Relaxed point defects in AgGaS2 (I-42d)

Each is one defect in a periodic cell, named by the atoms that it adds and removes. Nearby atoms may have rearranged, and its site needn't be the most stable one. Unless it was free, the lattice is the bulk crystal's, which may come from another functional.

One S vacancy (Ag12Ga12S23, charge +2), relaxed in r2SCAN:
47
Lattice="-8.6343 2.8781 -5.1955 -2.8781 8.6343 5.1955 2.8781 8.6343 -5.1955" pbc="T T T"
Ag -5.844 8.289 -7.728
Ag -6.186 14.637 -7.402
Ga -2.544 10.943 -7.339
S -4.464 10.184 -6.582
S -7.176 12.628 -6.483
S -7.408 6.955 -6.303
Ga -5.399 6.319 -5.673
Ag -2.83 8.746 -5.258
Ga -5.72 11.505 -5.147
S -4.47 7.22 -3.869
S -6.96 10.116 -3.854
S -1.131 10.056 -3.902
S -4.43 12.917 -3.936
S -6.928 15.799 -3.908
S 1.236 7.049 -3.803
Ga -5.636 14.36 -2.671
Ag -2.898 5.635 -2.601
Ga 0.013 8.56 -2.604
Ga -5.757 8.663 -2.602
Ag -2.83 11.428 -2.58
Ag -8.687 11.518 -2.602
Ag -2.855 17.289 -2.541
S -1.539 7.424 -1.383
S -7.199 13.24 -1.393
S -1.429 1.72 -1.297
S -7.203 7.411 -1.339
S -10.079 9.895 -1.258
S -4.355 9.882 -1.281
S -1.432 13.175 -1.34
S -4.302 15.6 -1.287
S -4.35 4.027 -1.235
Ag -0.451 16.996 -0.321
Ag 0.054 11.534 -0.097
Ag -5.726 5.835 -0.006
Ga -8.64 8.625 -0.013
Ga -2.884 8.674 -0.021
Ag -5.766 11.601 -0.039
Ga -2.869 14.347 -0.009
Ga -2.804 2.922 0.074
Ag -0.066 6.023 0.051
S -7.374 10.085 1.24
S -1.635 4.435 1.28
S -4.102 7.247 1.289
S -1.623 10.104 1.253
S -4.101 12.928 1.28
Ga -2.869 11.487 2.534
Ga -2.897 5.819 2.597

One S vacancy (Ag12Ga12S23, charge -2), relaxed in r2SCAN:
47
Lattice="-8.6343 2.8781 -5.1955 -2.8781 8.6343 5.1955 2.8781 8.6343 -5.1955" pbc="T T T"
Ag -5.711 8.869 -7.977
Ga -3.329 11.577 -7.761
S -7.248 7.228 -6.752
S -7.066 12.702 -6.603
S -4.35 10.071 -6.234
Ag -8.572 14.276 -5.276
Ga -6.25 5.721 -5.215
Ga -5.818 11.411 -5.16
Ga -5.741 17.22 -5.204
Ag -2.776 8.441 -5.056
Ag -7.627 3.488 -5.006
S 1.214 7.321 -4.075
S -4.701 7.143 -3.954
S -1.202 10.083 -3.873
S -4.583 12.92 -3.914
S -7.001 15.796 -3.939
S -7.107 10.107 -3.793
Ag -7.634 5.163 -2.87
Ag -3.009 5.8 -2.577
Ga -5.798 8.597 -2.635
Ga 0.037 8.622 -2.621
Ag -2.914 11.498 -2.599
Ga -5.802 14.363 -2.601
Ga -0.012 14.398 -2.572
Ag -8.766 11.631 -2.394
S -7.257 7.32 -1.393
S -4.277 15.595 -1.391
S -4.283 3.962 -1.318
S -1.443 7.424 -1.305
S -4.391 9.834 -1.287
S -1.457 13.159 -1.281
S -7.263 13.298 -1.253
S -1.296 1.665 -1.196
S -10.146 9.878 -1.17
Ag -5.723 5.658 -0.123
Ga -2.814 2.91 0.036
Ga -2.899 8.641 -0.01
Ag -5.957 11.472 -0.02
Ga -2.902 14.406 0.001
Ag -0.059 5.667 0.064
S -4.212 12.967 1.214
S -4.116 7.188 1.295
S -1.721 10.124 1.276
S -7.554 10.048 1.352
S -1.614 4.249 1.479
Ag -5.717 8.805 2.618
Ga -2.948 11.626 2.574

One S vacancy (Ag12Ga12S23, charge +1, atomic moments summing to 0.7 μB), loosely relaxed in r2SCAN:
47
Lattice="-8.6343 2.8781 -5.1955 -2.8781 8.6343 5.1955 2.8781 8.6343 -5.1955" pbc="T T T"
Ag -5.961 8.31 -7.792
Ag -6.107 14.584 -7.443
Ga -2.549 10.9 -7.309
S -4.526 10.235 -6.64
S -7.205 12.649 -6.493
S -7.445 6.789 -6.167
Ga -5.147 6.641 -5.92
Ag -2.909 8.759 -5.265
Ag -8.6 8.833 -5.206
Ga -5.766 17.222 -5.217
Ga -5.735 11.522 -5.145
S -4.418 12.936 -3.977
S -1.174 10.045 -3.909
S -6.932 15.776 -3.937
S 1.199 7.081 -3.833
S -4.47 7.2 -3.786
S -6.941 10.114 -3.848
Ga -5.679 14.305 -2.669
Ag -2.887 5.635 -2.6
Ga -0.031 8.566 -2.595
Ga -5.71 8.664 -2.598
Ag -2.868 11.432 -2.584
Ag -8.658 11.533 -2.556
Ag -2.934 17.283 -2.572
S -7.173 13.209 -1.368
S -1.482 1.666 -1.308
S -7.186 7.427 -1.344
S -1.516 7.415 -1.324
S -10.075 9.876 -1.272
S -1.446 13.174 -1.341
S -4.326 15.579 -1.303
S -4.329 3.997 -1.234
S -4.356 9.904 -1.235
Ag -0.339 17.061 -0.257
Ag -5.678 5.84 -0.054
Ag 0.011 11.527 -0.064
Ga -2.877 8.686 -0.003
Ag -5.765 11.637 -0.007
Ga -2.894 14.348 -0.02
Ga -2.8 2.904 0.085
S -7.414 10.105 1.214
S -1.641 4.426 1.284
S -4.103 7.252 1.301
S -1.629 10.094 1.291
S -4.073 12.925 1.315
Ga -2.906 5.81 2.596
Ga -2.855 11.489 2.606

One S vacancy (Ag12Ga12S23, charge -1, atomic moments summing to 0.7 μB), relaxed in r2SCAN:
47
Lattice="-8.6343 2.8781 -5.1955 -2.8781 8.6343 5.1955 2.8781 8.6343 -5.1955" pbc="T T T"
Ag -5.768 8.787 -7.898
Ga -3.185 11.546 -7.828
S -7.239 7.12 -6.633
S -7.043 12.743 -6.649
S -4.343 10.17 -6.333
Ag -8.574 14.279 -5.3
Ga -5.822 11.464 -5.175
Ga -5.782 17.212 -5.205
Ga -6.123 5.722 -5.133
Ag -2.825 8.505 -5.122
Ag -7.656 3.488 -4.995
S 1.234 7.287 -4.042
S -4.686 7.183 -3.938
S -1.216 10.084 -3.9
S -4.602 12.941 -3.89
S -7.025 15.791 -3.914
S -7.094 10.117 -3.837
Ag -7.653 5.121 -2.838
Ag -2.984 5.816 -2.592
Ga -5.82 8.632 -2.615
Ga 0.042 8.634 -2.649
Ag -2.913 11.505 -2.605
Ga -5.828 14.371 -2.565
Ga -0.038 14.396 -2.593
Ag -8.764 11.595 -2.414
S -4.313 3.991 -1.358
S -7.288 7.336 -1.408
S -4.301 15.59 -1.357
S -1.432 7.445 -1.323
S -4.387 9.847 -1.293
S -1.462 13.157 -1.289
S -1.286 1.645 -1.172
S -10.167 9.877 -1.175
S -7.288 13.246 -1.208
Ag -5.771 5.676 -0.13
Ga -2.834 2.904 0.022
Ag -0.081 5.699 0.046
Ga -2.902 8.64 -0.021
Ag -5.895 11.476 0.021
Ga -2.893 14.397 0.009
S -4.136 7.188 1.271
S -7.532 10.033 1.345
S -1.701 10.108 1.269
S -4.177 12.965 1.262
S -1.637 4.262 1.436
Ag -5.698 8.769 2.639
Ga -2.927 11.578 2.579

One Ga vacancy (Ag12Ga11S24, charge -3), relaxed in r2SCAN:
47
Lattice="-8.6343 2.8781 -5.1955 -2.8781 8.6343 5.1955 2.8781 8.6343 -5.1955" pbc="T T T"
Ag -5.758 11.505 -10.316
Ga -2.894 11.411 -7.797
Ag -5.858 14.255 -7.667
Ag -5.642 8.766 -7.644
S -7.206 6.998 -6.501
S -4.351 10.51 -6.46
S -7.202 12.599 -6.412
Ag -3.071 8.728 -5.36
Ag -8.546 14.339 -5.308
Ga -5.747 5.763 -5.22
Ga -0.05 11.523 -5.199
Ga -5.744 17.21 -5.207
Ag -8.593 8.721 -5.01
Ag -2.898 14.254 -5.001
S -6.814 10.067 -3.973
S -4.689 12.927 -3.953
S -6.934 4.328 -3.913
S -4.549 7.174 -3.891
S -1.284 10.079 -3.95
S -6.987 15.864 -3.863
S 1.179 7.21 -3.847
Ag -8.486 11.387 -2.716
Ag -2.999 11.607 -2.709
Ga -5.659 14.381 -2.653
Ag -2.865 5.774 -2.602
Ga -5.874 8.623 -2.638
Ga 0.007 14.373 -2.577
Ag -2.909 17.254 -2.59
Ga -0.005 8.772 -2.55
S -4.293 4.097 -1.355
S -7.209 13.216 -1.353
S -1.443 1.67 -1.292
S -7.189 7.324 -1.266
S -1.444 7.415 -1.307
S -10.064 9.844 -1.292
S -4.311 9.79 -1.32
S -1.445 13.171 -1.282
S -4.347 15.651 -1.221
Ag -5.72 11.553 -0.125
Ga -2.87 8.629 -0.013
Ga -2.86 14.436 0.009
S -7.368 10.071 1.208
S -1.669 4.304 1.301
S -4.083 7.179 1.307
S -1.654 10.05 1.327
S -4.072 12.94 1.276
Ga -2.856 11.51 2.601

One Ga vacancy (Ag12Ga11S24, charge -2, atomic moments summing to 0.8 μB), relaxed in r2SCAN:
47
Lattice="-8.6343 2.8781 -5.1955 -2.8781 8.6343 5.1955 2.8781 8.6343 -5.1955" pbc="T T T"
Ag -5.749 11.509 -10.324
Ga -2.878 11.425 -7.806
Ag -5.652 8.72 -7.653
Ag -5.856 14.298 -7.707
S -7.21 6.989 -6.487
S -4.362 10.475 -6.494
S -7.21 12.654 -6.434
Ag -3.05 8.761 -5.332
Ag -8.556 14.374 -5.252
Ga -5.744 5.756 -5.213
Ga -0.031 11.513 -5.201
Ga -5.739 17.228 -5.207
Ag -8.618 8.716 -5.013
Ag -2.946 14.246 -5
S -6.827 10.065 -3.995
S -4.726 12.905 -3.955
S -6.935 4.329 -3.898
S -4.541 7.187 -3.901
S -1.277 10.086 -3.929
S -6.965 15.855 -3.86
S 1.204 7.197 -3.844
Ag -8.486 11.382 -2.723
Ag -2.999 11.635 -2.725
Ag -2.885 5.769 -2.601
Ga -5.853 8.633 -2.638
Ga 0.006 8.727 -2.56
Ga -5.663 14.368 -2.621
Ga 0.003 14.383 -2.577
Ag -2.898 17.244 -2.597
S -1.44 1.656 -1.293
S -4.303 4.095 -1.327
S -7.178 7.337 -1.261
S -1.438 7.407 -1.307
S -10.061 9.848 -1.296
S -4.296 9.811 -1.342
S -7.216 13.199 -1.349
S -1.45 13.169 -1.287
S -4.346 15.655 -1.218
Ag -5.714 11.547 -0.118
Ga -2.872 8.632 -0.018
Ga -2.867 14.429 0.017
S -7.361 10.073 1.216
S -1.665 4.302 1.311
S -4.088 7.169 1.285
S -1.652 10.045 1.324
S -4.076 12.941 1.284
Ga -2.858 11.506 2.603

One interstitial S atom (Ag12Ga12S25, charge -2), loosely relaxed in r2SCAN:
49
Lattice="-8.6343 2.8781 -5.1955 -2.8781 8.6343 5.1955 2.8781 8.6343 -5.1955" pbc="T T T"
Ag -5.776 8.512 -7.867
Ga -2.917 11.486 -7.801
S -7.102 12.652 -6.586
S -4.368 10.244 -6.548
S -7.258 7.001 -6.406
Ga -5.804 5.793 -5.169
Ga -5.737 11.481 -5.187
Ga -5.805 17.248 -5.198
Ag -2.927 8.73 -5.127
Ag -3.102 14.325 -5.111
Ag -8.542 13.409 -4.788
S 1.24 7.184 -4.011
S -6.986 10.005 -3.952
S -6.917 15.742 -3.957
S -7.006 4.3 -3.912
S -4.581 7.231 -3.858
S -1.205 10.108 -3.821
S -4.615 12.81 -3.771
Ga 0.058 8.566 -2.71
Ag -8.609 5.833 -2.622
Ga -5.715 8.708 -2.562
Ga -5.693 14.448 -2.569
Ag -8.367 11.454 -2.485
Ag -3.09 5.81 -2.426
S -2.092 13.759 -2.226
Ag -1.792 11.325 -1.714
S -1.491 1.816 -1.416
S -1.412 7.462 -1.363
S -4.216 10.022 -1.429
S -7.178 7.479 -1.302
S -10.138 9.817 -1.301
S -4.465 4.062 -1.206
S -7.182 13.264 -1.234
S -4.41 15.737 -1.206
Ga -2.835 8.756 -0.104
Ga -2.878 14.243 -0.067
Ga -2.897 2.883 -0.023
Ag -0.115 5.765 -0.002
Ag -5.723 11.453 0.022
S -1.445 12.467 0.53
S -4.128 7.274 0.961
S -1.72 4.334 1.316
S -7.453 10.064 1.283
S -4.406 13.125 1.375
S -1.886 9.576 1.791
Ga -2.77 11.712 2.293
Ga -2.971 5.909 2.436
Ag -5.675 8.569 2.585
Ag -2.983 8.753 5.04

One interstitial S atom (Ag12Ga12S25, charge -1, atomic moments summing to 0.7 μB), loosely relaxed in r2SCAN:
49
Lattice="-8.6343 2.8781 -5.1955 -2.8781 8.6343 5.1955 2.8781 8.6343 -5.1955" pbc="T T T"
Ag -5.757 8.525 -7.894
Ga -2.921 11.508 -7.81
S -4.362 10.251 -6.562
S -7.101 12.653 -6.568
S -7.253 6.997 -6.504
Ga -5.819 5.786 -5.215
Ga -5.721 11.467 -5.185
Ga -5.78 17.24 -5.189
Ag -2.934 8.743 -5.126
Ag -3.083 14.319 -5.032
Ag -8.512 13.445 -4.762
S 1.238 7.208 -3.995
S -6.917 15.729 -3.96
S -7.014 4.317 -3.927
S -4.592 7.223 -3.899
S -6.985 10.002 -3.948
S -1.206 10.117 -3.831
S -4.593 12.789 -3.75
Ga 0.046 8.583 -2.683
Ag -8.597 5.83 -2.597
Ga -5.722 8.682 -2.577
Ga -5.705 14.418 -2.578
Ag -8.389 11.438 -2.49
Ag -3.106 5.809 -2.444
S -2.04 13.727 -2.134
Ag -1.843 11.298 -1.728
S -1.492 1.828 -1.417
S -1.422 7.438 -1.354
S -4.224 9.979 -1.4
S -7.154 7.456 -1.277
S -10.122 9.825 -1.269
S -7.189 13.243 -1.253
S -4.468 4.086 -1.209
S -4.421 15.748 -1.234
Ga -2.869 8.69 -0.094
Ga -2.9 2.903 -0.036
Ag -0.079 5.741 -0.02
Ag -5.749 11.445 0.009
Ga -2.949 14.362 -0.018
S -1.416 12.504 0.404
S -4.137 7.24 1.068
S -1.696 4.327 1.317
S -7.454 10.068 1.295
S -4.402 13.124 1.346
S -1.887 9.615 1.742
Ga -2.814 11.702 2.259
Ga -2.892 5.892 2.468
Ag -5.694 8.614 2.614
Ag -2.983 8.772 5.04

One interstitial Ag atom (Ag13Ga12S24, charge +1), relaxed in r2SCAN:
49
Lattice="-8.6343 2.8781 -5.1955 -2.8781 8.6343 5.1955 2.8781 8.6343 -5.1955" pbc="T T T"
Ga -2.889 11.526 -7.752
Ag -5.944 8.73 -7.707
S -7.068 12.526 -6.713
S -7.236 6.956 -6.471
S -4.296 10.244 -6.486
Ag -7.332 14.452 -5.427
Ga -5.787 5.769 -5.166
Ag 2.84 8.676 -5.164
Ga -5.739 11.431 -5.198
Ga -0.053 11.535 -5.156
Ag -2.947 14.402 -5.159
Ag -2.935 8.653 -5.079
S -6.978 4.305 -3.888
S 1.143 7.226 -3.928
S -6.986 10.032 -3.917
S -4.642 12.984 -3.913
S -4.574 7.178 -3.842
S -1.282 10.118 -3.841
S -6.959 16.045 -3.749
Ag -2.928 5.7 -2.568
Ag -8.564 5.839 -2.64
Ga -5.786 8.625 -2.573
Ga -0.137 8.588 -2.625
Ag -3.077 11.456 -2.643
Ag -2.919 17.257 -2.572
Ag -8.521 11.453 -2.532
Ga -5.787 14.441 -2.546
S -1.657 13.387 -1.536
S -1.52 1.667 -1.254
S -1.509 7.399 -1.276
S -10.092 9.905 -1.255
S -7.238 13.219 -1.302
S -4.372 4.117 -1.231
S -7.234 7.46 -1.25
S -4.39 9.85 -1.24
S -4.405 15.683 -1.245
Ag -1.409 11.469 -0.241
Ag -0.041 5.752 -0.006
Ga -2.971 8.586 0.02
Ga -8.599 8.755 0.041
Ag -5.783 11.62 0.011
Ga -2.968 14.458 0.008
S -1.68 4.322 1.329
S -4.157 7.179 1.313
S -7.376 10.157 1.33
S -4.101 12.963 1.319
S -1.763 9.907 1.475
Ga -2.824 5.829 2.573
Ga -2.954 11.506 2.672

One interstitial Ga atom (Ag12Ga13S24, charge +3), loosely relaxed in r2SCAN:
49
Lattice="-8.6343 2.8781 -5.1955 -2.8781 8.6343 5.1955 2.8781 8.6343 -5.1955" pbc="T T T"
Ag -5.708 8.654 -7.797
S -7.142 7.02 -6.485
S -4.332 10.343 -6.514
S -7.192 12.777 -6.483
Ga -5.72 5.789 -5.177
Ag -2.876 8.773 -5.211
Ga 0.044 11.493 -5.161
Ga -5.739 11.565 -5.222
Ag -8.469 14.445 -5.159
Ag -8.563 2.903 -5.118
Ag -8.57 8.592 -5.125
S -6.908 4.351 -3.891
S -4.514 7.301 -3.944
S -1.187 10.072 -3.868
S -6.99 10.162 -3.911
S -4.522 13.015 -3.928
S -6.92 15.896 -3.886
S 1.259 7.25 -3.822
Ag -2.993 11.412 -2.851
Ga -5.846 8.652 -2.721
Ga -5.741 2.877 -2.605
Ga -5.72 14.444 -2.614
Ag -2.877 17.258 -2.579
Ag -8.523 5.737 -2.522
Ga 0.016 8.665 -2.547
Ag -8.568 11.462 -2.422
Ag -3.194 5.983 -2.314
S -7.213 13.253 -1.366
S -1.434 1.586 -1.25
S -4.243 4.026 -1.31
S -1.38 7.336 -1.287
S -7.112 7.461 -1.288
S -10.1 9.851 -1.283
S -4.357 15.685 -1.261
S -4.27 9.83 -1.17
S -1.495 13.229 -1.23
Ga -2.796 11.505 -0.262
Ag -5.686 5.701 -0.102
Ga -2.87 8.397 0.028
Ga -8.594 8.657 -0.023
Ag -6.02 11.603 0.023
Ga -2.884 14.628 0.04
S -1.717 10.104 1.249
S -3.979 12.836 1.187
S -1.573 4.249 1.327
S -7.405 10.043 1.335
S -4.122 7.102 1.363
Ga -2.746 5.719 2.525
Ga -2.865 11.497 2.837

One interstitial Ga atom (Ag12Ga13S24, charge +1), loosely relaxed in r2SCAN:
49
Lattice="-8.6343 2.8781 -5.1955 -2.8781 8.6343 5.1955 2.8781 8.6343 -5.1955" pbc="T T T"
Ag -6.204 8.906 -7.354
S -7.027 12.693 -6.636
S -4.27 10.227 -6.516
S -7.348 6.955 -6.222
Ag -2.949 14.365 -5.269
Ga -5.647 11.501 -5.222
Ga -0.054 11.549 -5.209
Ga -5.73 5.749 -5.14
Ag -2.82 8.649 -5.144
Ag -8.477 13.367 -4.863
S -6.844 15.71 -4.107
S 1.15 7.282 -3.966
S -6.968 4.295 -3.905
S -4.507 7.216 -3.902
S -6.918 10.114 -3.93
S -1.246 10.14 -3.869
S -4.48 12.916 -3.875
Ga -5.756 2.842 -2.65
Ag -8.601 5.873 -2.726
Ag -2.907 5.771 -2.558
Ga -5.723 8.66 -2.629
Ga -0.032 8.695 -2.62
Ag -8.565 11.459 -2.57
Ga -5.725 14.375 -2.639
Ag -2.843 11.54 -2.501
S -7.169 7.448 -1.376
S -4.362 15.679 -1.371
S -1.507 1.691 -1.294
S -4.363 4.086 -1.335
S -1.463 7.481 -1.314
S -10.102 9.87 -1.312
S -4.339 9.892 -1.298
S -7.212 13.222 -1.34
S -1.446 13.252 -1.286
Ga -8.595 8.67 -0.097
Ga -2.979 14.48 -0.067
Ag -0.007 0.052 -0.036
Ga -2.984 8.603 -0.027
Ag -5.764 11.575 -0.013
Ag -0.093 5.921 0.1
Ga -0.706 12.843 1.145
S -4.186 7.157 1.242
S -7.412 10.08 1.236
S -1.72 4.355 1.283
S -4.128 13.018 1.288
S -1.863 9.919 1.492
Ag -5.744 8.682 2.543
Ga -2.909 5.806 2.556
Ga -2.958 11.605 2.668

One interstitial Ga atom (Ag12Ga13S24, charge +2, atomic moments summing to 0.7 μB), loosely relaxed in r2SCAN:
49
Lattice="-8.6343 2.8781 -5.1955 -2.8781 8.6343 5.1955 2.8781 8.6343 -5.1955" pbc="T T T"
Ag -6.138 8.956 -7.543
S -7.028 12.663 -6.626
S -4.27 10.231 -6.517
S -7.232 6.956 -6.44
Ga -5.721 5.744 -5.153
Ga -5.656 11.469 -5.203
Ga -0.072 11.551 -5.187
Ag -2.934 14.383 -5.209
Ag -2.82 8.669 -5.129
Ag -8.408 13.428 -4.824
S -6.88 15.702 -4.098
S 1.12 7.311 -4.01
S -6.981 4.33 -3.902
S -4.521 7.224 -3.917
S -6.945 10.076 -3.938
S -4.495 12.912 -3.861
S -1.26 10.149 -3.835
Ag -8.605 5.861 -2.665
Ga -5.765 2.878 -2.634
Ga -5.737 8.649 -2.618
Ga -0.053 8.689 -2.593
Ag -8.6 11.44 -2.616
Ga -5.756 14.323 -2.596
Ag -2.946 5.789 -2.543
Ag -2.864 11.55 -2.475
S -4.399 15.683 -1.386
S -1.525 1.686 -1.28
S -4.373 4.104 -1.304
S -7.172 7.439 -1.336
S -1.435 7.436 -1.285
S -10.11 9.891 -1.288
S -4.341 9.869 -1.284
S -7.232 13.164 -1.329
S -1.453 13.257 -1.213
Ga -8.588 8.702 -0.106
Ag 0.004 0.087 -0.026
Ag -0.024 5.785 0.027
Ga -2.954 8.589 -0.038
Ag -5.767 11.544 0.007
Ga -3.052 14.504 -0.046
Ga -0.617 12.896 1.031
S -1.696 4.337 1.294
S -4.148 7.168 1.286
S -7.432 10.081 1.268
S -4.153 13.022 1.3
S -1.836 10.003 1.433
Ag -5.752 8.674 2.54
Ga -2.858 5.805 2.568
Ga -3.022 11.578 2.659

S in place of one Ag atom (Ag11Ga12S25, charge +1), loosely relaxed in r2SCAN:
48
Lattice="-8.6343 2.8781 -5.1955 -2.8781 8.6343 5.1955 2.8781 8.6343 -5.1955" pbc="T T T"
Ag -5.84 8.703 -7.944
S -4.355 10.309 -6.614
S -7.147 6.994 -6.526
S -7.194 12.746 -6.491
Ag -2.892 8.717 -5.296
Ga -5.652 5.782 -5.232
Ag -8.593 8.622 -5.17
Ga -5.742 11.495 -5.231
Ga -0.108 11.582 -5.094
Ag -8.612 14.376 -5.128
S 2.221 9.022 -4.939
S 1.095 7.329 -4.049
S -4.528 12.948 -3.951
S -6.88 4.399 -3.937
S -4.466 7.245 -3.947
S -6.93 10.06 -3.909
S -1.305 10.091 -3.878
S -6.948 15.837 -3.898
Ga -5.746 2.881 -2.672
Ga -5.774 14.346 -2.654
Ag -2.961 17.102 -2.696
Ag -8.6 5.745 -2.585
Ag -2.907 5.78 -2.6
Ga -5.716 8.622 -2.609
Ag -2.961 11.534 -2.564
Ga -0.081 8.735 -2.53
Ag -8.61 11.376 -2.499
S -4.309 4.092 -1.328
S -7.125 7.381 -1.31
S -1.419 7.386 -1.295
S -4.305 9.829 -1.26
S -7.174 13.137 -1.337
S -1.394 13.116 -1.322
S -4.368 15.543 -1.289
S -1.57 1.577 -1.215
S -10.059 9.823 -1.177
Ga -2.914 14.266 -0.134
Ag -5.692 5.765 0.029
Ga -8.571 8.595 -0.032
Ga -2.876 8.591 0.002
Ag -5.727 11.536 0.013
S -1.633 4.303 1.308
S -4.033 7.164 1.347
S -1.596 9.975 1.322
S -7.369 10.056 1.297
S -4.045 12.927 1.363
Ga -2.707 11.486 2.535
Ga -2.775 5.762 2.66

S in place of one Ga atom (Ag12Ga11S25, charge +1), loosely relaxed in r2SCAN:
48
Lattice="-8.6343 2.8781 -5.1955 -2.8781 8.6343 5.1955 2.8781 8.6343 -5.1955" pbc="T T T"
Ag -5.716 8.574 -7.82
Ag -5.804 14.342 -7.77
S -7.186 6.956 -6.495
S -4.262 10.163 -6.544
S -7.253 12.739 -6.443
Ga -5.764 5.729 -5.192
Ag -2.803 8.633 -5.163
Ag 2.867 8.636 -5.174
S -5.808 11.472 -5.235
S -7.004 10.053 -3.957
S -6.977 4.3 -3.875
S -4.525 7.183 -3.92
S 1.225 7.185 -3.868
S -1.209 10.098 -3.859
S -6.948 15.813 -3.946
S -4.484 13.042 -3.847
Ga -5.73 2.864 -2.609
Ag -2.907 5.73 -2.575
Ga -5.702 8.61 -2.606
Ga -0.044 8.59 -2.613
Ag -8.627 11.496 -2.616
Ag -2.883 11.566 -2.607
Ga -5.761 14.43 -2.558
S -7.228 7.45 -1.373
S -1.443 1.659 -1.289
S -4.347 4.085 -1.263
S -1.454 7.403 -1.288
S -10.078 9.876 -1.303
S -4.321 9.872 -1.316
S -7.198 13.165 -1.312
S -1.442 13.198 -1.305
S -4.29 15.623 -1.282
Ga -2.877 2.878 -0.001
Ag -0.03 5.695 -0.021
Ag -5.798 5.826 -0.021
Ga -2.889 8.647 -0.011
Ga -8.63 8.66 -0.023
Ag -5.756 11.523 0.022
Ag -0.067 11.548 0.032
Ga -2.88 14.385 0.021
S -1.665 4.3 1.327
S -4.096 7.196 1.273
S -7.4 10.058 1.295
S -1.675 10.066 1.308
S -4.098 12.951 1.312
Ga -2.877 5.777 2.589
Ag -5.732 8.632 2.6
Ga -2.89 11.506 2.607

S in place of one Ga atom (Ag12Ga11S25, charge +2, atomic moments summing to 0.7 μB), loosely relaxed in r2SCAN:
48
Lattice="-8.6343 2.8781 -5.1955 -2.8781 8.6343 5.1955 2.8781 8.6343 -5.1955" pbc="T T T"
Ag -5.694 8.526 -7.846
Ag -5.826 14.227 -7.689
S -4.255 10.129 -6.643
S -7.188 6.957 -6.512
S -7.234 12.588 -6.295
Ag -8.628 2.91 -5.166
Ga -5.767 5.732 -5.2
Ag -2.814 8.749 -5.184
S -5.935 11.433 -5.194
Ag -8.697 14.495 -5.071
S -4.503 7.201 -3.962
S -7.055 10.107 -4.032
S -6.902 15.819 -3.967
S -6.965 4.313 -3.862
S 1.258 7.179 -3.876
S -1.169 10.101 -3.801
S -4.412 13.115 -3.791
Ga -5.705 2.863 -2.621
Ag -2.96 5.681 -2.591
Ga -0.088 8.491 -2.631
Ga -5.669 8.588 -2.621
Ag -8.661 11.512 -2.604
Ag -2.881 11.603 -2.601
Ga -5.721 14.459 -2.532
S -7.242 7.468 -1.437
S -1.436 1.658 -1.298
S -1.501 7.355 -1.294
S -10.076 9.896 -1.304
S -4.326 9.888 -1.341
S -7.197 13.179 -1.335
S -1.435 13.208 -1.292
S -4.357 4.071 -1.226
S -4.3 15.689 -1.23
Ag -0.094 5.633 -0.059
Ga -2.853 2.877 0.009
Ag -5.815 5.874 -0.034
Ga -2.907 8.645 -0.027
Ga -8.6 8.687 -0.047
Ag -5.754 11.538 -0.011
Ga -2.882 14.4 0.021
S -4.095 7.195 1.274
S -7.361 10.066 1.278
S -1.675 10.07 1.274
S -4.106 12.961 1.294
S -1.64 4.254 1.39
Ga -2.866 5.778 2.587
Ag -5.726 8.623 2.604
Ga -2.902 11.514 2.585

Ag in place of one S atom (Ag13Ga12S23, charge +1), relaxed in r2SCAN:
48
Lattice="-8.6343 2.8781 -5.1955 -2.8781 8.6343 5.1955 2.8781 8.6343 -5.1955" pbc="T T T"
Ag -5.699 8.604 -7.72
Ag -6.134 14.676 -7.451
S -7.156 6.944 -6.47
S -4.273 10.301 -6.5
S -7.134 12.645 -6.549
Ag -8.567 8.676 -5.264
Ag -8.553 14.361 -5.273
Ga -5.726 5.714 -5.153
Ag -2.849 8.621 -5.221
Ga -5.698 11.486 -5.17
Ga -5.728 17.272 -5.157
Ag -7.448 4.333 -3.881
S -4.523 7.201 -3.905
S -6.951 10.074 -3.9
S -1.19 10.072 -3.914
S -4.52 12.961 -3.897
S -6.961 15.816 -3.898
S 1.211 7.093 -3.83
Ga -5.745 2.916 -2.634
Ag -2.882 5.746 -2.622
Ga -5.736 8.637 -2.607
Ga -0.02 8.601 -2.627
Ag -8.601 11.534 -2.607
Ag -2.87 11.514 -2.593
Ga -5.74 14.387 -2.586
S -1.36 1.725 -1.261
S -4.306 4.105 -1.311
S -7.174 7.414 -1.29
S -1.444 7.41 -1.318
S -4.302 9.85 -1.309
S -10.028 9.864 -1.299
S -7.174 13.157 -1.285
S -1.395 13.166 -1.319
S -4.277 15.596 -1.3
Ag -0.354 16.986 -0.317
Ga -2.883 2.897 0
Ag -5.716 5.755 0.016
Ga -2.861 8.646 -0.016
Ag -5.736 11.496 -0.002
Ga -2.871 14.334 -0.014
S -1.66 4.397 1.225
S -4.094 7.235 1.303
S -7.391 10.075 1.324
S -1.613 10.078 1.263
S -4.082 12.924 1.297
Ga -2.873 5.794 2.582
Ga -2.8 11.527 2.556
Ag -5.7 8.686 2.665

Ag in place of one S atom (Ag13Ga12S23, charge +3), loosely relaxed in r2SCAN:
48
Lattice="-8.6343 2.8781 -5.1955 -2.8781 8.6343 5.1955 2.8781 8.6343 -5.1955" pbc="T T T"
Ag -5.891 8.322 -7.751
Ag -6.183 14.614 -7.401
Ga -2.502 10.866 -7.196
S -4.526 10.237 -6.628
S -7.213 12.641 -6.455
S -7.455 7.019 -6.301
Ga -5.432 6.447 -5.677
Ag -2.87 8.875 -5.273
Ga -5.73 17.126 -5.19
Ga -5.739 11.533 -5.135
S -4.444 7.289 -3.882
S -6.952 10.082 -3.879
S -1.137 10.08 -3.899
S -4.425 12.902 -3.899
S -6.954 15.771 -3.871
S 1.24 7.101 -3.821
Ag -8.759 11.439 -2.878
Ga -5.59 14.384 -2.673
Ag -2.956 5.657 -2.626
Ga -0.007 8.573 -2.597
Ga -5.763 8.664 -2.576
Ga -0.093 14.422 -2.623
Ag -2.83 11.397 -2.55
Ag -2.747 17.238 -2.39
S -1.585 7.448 -1.403
S -7.29 13.335 -1.428
S -7.167 7.34 -1.334
S -4.41 9.916 -1.251
S -1.473 13.185 -1.319
S -1.373 1.709 -1.231
S -4.311 4.009 -1.233
S -10.048 9.806 -1.245
S -4.344 15.63 -1.241
Ag -0.241 17.049 -0.234
Ag 0.029 11.558 -0.094
Ag -8.659 11.692 -0.063
Ag -5.693 5.767 0.015
Ga -2.923 8.693 -0.037
Ag -5.775 11.675 -0.025
Ga -2.884 14.382 0.019
Ga -2.776 2.93 0.098
Ag -0.14 6.073 0.057
S -1.671 10.137 1.231
S -1.63 4.446 1.312
S -4.123 7.255 1.292
S -7.364 9.992 1.327
S -4.115 12.963 1.307
Ga -2.888 11.51 2.551
